Relaxed surfaces of SrO2Tl2 (R-3m)

Miller indices refer to the conventional cell with roughly a = 3.6 Å, c = 27.4 Å. A slab's termination, or an adsorbate's site, needn't be the most stable one. Unless it was free, the lattice is the bulk crystal's, which may come from another functional.

A (0001) slab (4 O, 2 Sr and 4 Tl atoms), relaxed in r2SCAN:
10
Lattice="3.608 0 0 -1.804 3.1246 0 0 0 31.4599" pbc="T T F"
Tl 0 0 7.7
O 0 2.083 9.236
Sr 1.804 1.042 10.662
O 0 0 12.087
Tl 0 2.083 13.624
Tl 0 2.083 17.836
O 1.804 1.042 19.373
Sr 0 0 20.798
O 0 2.083 22.224
Tl 1.804 1.042 23.76
